Relaxed crystal structures

YRhGe3 (I4mm), relaxed in r2SCAN:
{"group": "I4mm", "cell": {"a": 4.345, "c": 9.994}, "sites": [["Y", "2a", 0, 0, 0], ["Rh", "2a", 0, 0, 0.6612], ["Ge", "2a", 0, 0, 0.4253], ["Ge", "4b", 0, 0.5, 0.7669]]}

ScZrGe3 (Pmmn), relaxed in r2SCAN:
{"group": "Pmmn", "origin": 2, "cell": {"a": 3.878, "b": 3.755, "c": 12.744}, "sites": [["Zr", "2a", 0.25, 0.25, 0.1718], ["Sc", "2b", 0.25, 0.75, 0.41], ["Ge", "2b", 0.25, 0.75, 0.0006], ["Ge", "2a", 0.25, 0.25, 0.7673], ["Ge", "2b", 0.25, 0.75, 0.6282]]}

YPtGe3 (Cmmm), relaxed in r2SCAN:
{"group": "Cmmm", "cell": {"a": 4.265, "b": 22.161, "c": 4.177}, "sites": [["Y", "4i", 0, 0.1689, 0], ["Pt", "4j", 0, 0.386, 0.5], ["Ge", "4i", 0, 0.4449, 0], ["Ge", "4j", 0, 0.0556, 0.5], ["Ge", "4j", 0, 0.2777, 0.5]]}
